Relaxed surfaces of Ti3Rh2In3 (P-62m)

Miller indices refer to the conventional cell with roughly a = 7.3 Å, c = 3.1 Å. A slab's termination, or an adsorbate's site, needn't be the most stable one. Unless it was free, the lattice is the bulk crystal's, which may come from another functional.

A (11-21) slab (12 In, 8 Rh and 12 Ti atoms), relaxed in RPBE with the first 16 atoms held:
32
Lattice="8.0235 0 0 -2.2009 7.7158 0 0 0 23.0939" pbc="T T F"
In 3.203 4.244 9.731
Ti 1.426 1.889 10.18
In 6.611 0.652 10.416
In -1.186 6.536 10.416
Ti 6.041 3.557 10.787
Ti 1.764 6.785 10.787
Rh 4.012 1.772 10.982
Rh 0.604 4.344 10.982
In 4.41 5.844 12.112
Ti 2.633 3.489 12.561
In 2.222 0.42 12.798
In -0.205 2.252 12.798
Ti 5.172 0.669 13.168
Ti -0.775 5.157 13.168
Rh 5.219 3.372 13.363
Rh 1.811 5.944 13.363
In 2.002 2.653 7.298
In 5.659 4.908 7.833
In 3.167 6.789 7.833
Ti 0.251 0.333 7.998
Rh 2.803 0.158 8.613
Ti 4.784 1.907 8.554
Rh -0.617 2.739 8.613
Ti 0.522 5.123 8.554
Ti 3.903 5.173 14.852
Ti 6.312 2.423 15.326
Ti 0.598 6.735 15.326
In 5.795 7.679 15.331
In 3.385 2.079 15.451
In 1.071 3.825 15.451
Rh 6.575 5.022 15.47
Rh 3.026 7.7 15.47

A (11-21) slab (12 In, 8 Rh and 12 Ti atoms), relaxed in RPBE with the first 16 atoms held:
32
Lattice="8.0235 0 0 -2.2009 7.7158 0 0 0 23.0939" pbc="T T F"
In 2.002 2.653 6.048
In 5.659 4.908 6.583
In 3.167 6.789 6.583
Ti 0.251 0.333 6.748
Ti 4.784 1.907 7.304
Ti 0.522 5.123 7.304
Rh 2.803 0.158 7.363
Rh -0.617 2.739 7.363
In 3.203 4.244 8.481
Ti 1.426 1.889 8.93
In 6.611 0.652 9.166
In -1.186 6.536 9.166
Ti 6.041 3.557 9.537
Ti 1.764 6.785 9.537
Rh 4.012 1.772 9.732
Rh 0.604 4.344 9.732
In 4.431 5.872 10.853
Ti 2.599 3.445 11.332
In 2.165 0.391 11.6
In -0.217 2.19 11.6
Ti 5.144 0.649 11.968
Ti -0.787 5.125 11.968
Rh 5.13 3.374 12.115
Rh 1.837 5.858 12.115
Ti 3.883 5.146 13.601
Ti 6.267 2.411 14.077
Ti 0.6 6.688 14.077
In 3.348 2.037 14.224
In 1.041 3.778 14.224
In 5.78 7.659 14.153
Rh 6.559 4.999 14.252
Rh 3.008 7.679 14.252

A (11-21) slab (12 In, 8 Rh and 12 Ti atoms), relaxed in RPBE with the first 16 atoms held:
32
Lattice="8.0235 0 0 -2.2009 7.7158 0 0 0 23.0939" pbc="T T F"
In 3.385 2.079 6.393
In 1.071 3.825 6.393
Rh 6.575 5.022 6.374
Rh 3.026 7.7 6.374
Ti 6.312 2.423 6.518
Ti 0.598 6.735 6.518
In 5.795 7.679 6.513
Ti 3.903 5.173 6.992
Rh 5.219 3.372 8.481
Rh 1.811 5.944 8.481
Ti 5.172 0.669 8.675
Ti -0.775 5.157 8.675
In 2.222 0.42 9.046
In -0.205 2.252 9.046
Ti 2.633 3.489 9.283
In 4.41 5.844 9.732
Rh 4.045 1.833 10.882
Rh 0.653 4.393 10.882
Ti 6.155 3.577 11.151
Ti 1.751 6.9 11.151
In 6.626 0.633 11.436
In -1.209 6.546 11.436
Ti 1.428 1.892 11.615
In 3.28 4.346 12.173
Rh 2.811 0.189 13.261
Ti 4.812 1.942 13.298
Rh -0.59 2.754 13.261
Ti 0.547 5.16 13.298
Ti 0.281 0.372 13.867
In 5.71 4.949 14.07
In 3.193 6.848 14.07
In 2.036 2.698 14.521

A (11-21) slab with CO added as an adsorbate (1 C, 12 In, 1 O, 8 Rh and 12 Ti atoms), relaxed in RPBE with the first 16 atoms held:
34
Lattice="8.0235 0 0 -2.2009 7.7158 0 0 0 23.0939" pbc="T T F"
In 3.385 2.079 6.393
In 1.071 3.825 6.393
Rh 6.575 5.022 6.374
Rh 3.026 7.7 6.374
Ti 6.312 2.423 6.518
Ti 0.598 6.735 6.518
In 5.795 7.679 6.513
Ti 3.903 5.173 6.992
Rh 5.219 3.372 8.481
Rh 1.811 5.944 8.481
Ti 5.172 0.669 8.675
Ti -0.775 5.157 8.675
In 2.222 0.42 9.046
In -0.205 2.252 9.046
Ti 2.633 3.489 9.283
In 4.41 5.844 9.732
Rh 4.034 1.83 10.882
Rh 0.636 4.404 10.883
Ti 6.162 3.567 11.117
Ti 1.767 6.882 11.143
In 6.629 0.631 11.439
In -1.206 6.554 11.415
Ti 1.398 1.88 11.643
In 3.241 4.36 12.084
Rh 2.927 0.27 13.195
Rh -0.559 2.806 13.225
Ti 4.873 1.975 13.291
Ti 0.419 5.286 13.488
Ti 0.278 0.317 13.965
In 5.586 4.808 14.065
In 3.238 6.823 14.069
In 2.097 2.842 14.494
C -0.334 6.728 14.711
O -0.949 7.423 15.613

A (11-21) slab with CO added as an adsorbate (1 C, 12 In, 1 O, 8 Rh and 12 Ti atoms), relaxed in RPBE with the first 16 atoms held:
34
Lattice="8.0235 0 0 -2.2009 7.7158 0 0 0 23.0939" pbc="T T F"
In 2.002 2.653 6.048
In 5.659 4.908 6.583
In 3.167 6.789 6.583
Ti 0.251 0.333 6.748
Ti 4.784 1.907 7.304
Ti 0.522 5.123 7.304
Rh 2.803 0.158 7.363
Rh -0.617 2.739 7.363
In 3.203 4.244 8.481
Ti 1.426 1.889 8.93
In 6.611 0.652 9.166
In -1.186 6.536 9.166
Ti 6.041 3.557 9.537
Ti 1.764 6.785 9.537
Rh 4.012 1.772 9.732
Rh 0.604 4.344 9.732
In 4.433 5.886 10.903
Ti 2.598 3.466 11.32
In 2.178 0.385 11.602
In -0.212 2.199 11.585
Ti 5.167 0.709 11.862
Ti -0.803 5.128 11.951
Rh 5.12 3.365 12.13
Rh 1.833 5.898 12.144
Ti 3.82 5.136 13.66
In 5.712 7.619 13.954
In 3.343 1.987 14.122
Ti 6.221 2.363 14.083
Ti 0.577 6.642 14.134
In 0.991 3.696 14.177
Rh 6.543 4.974 14.236
Rh 2.921 7.516 14.502
C 3 7.036 16.33
O 3.072 6.809 17.471
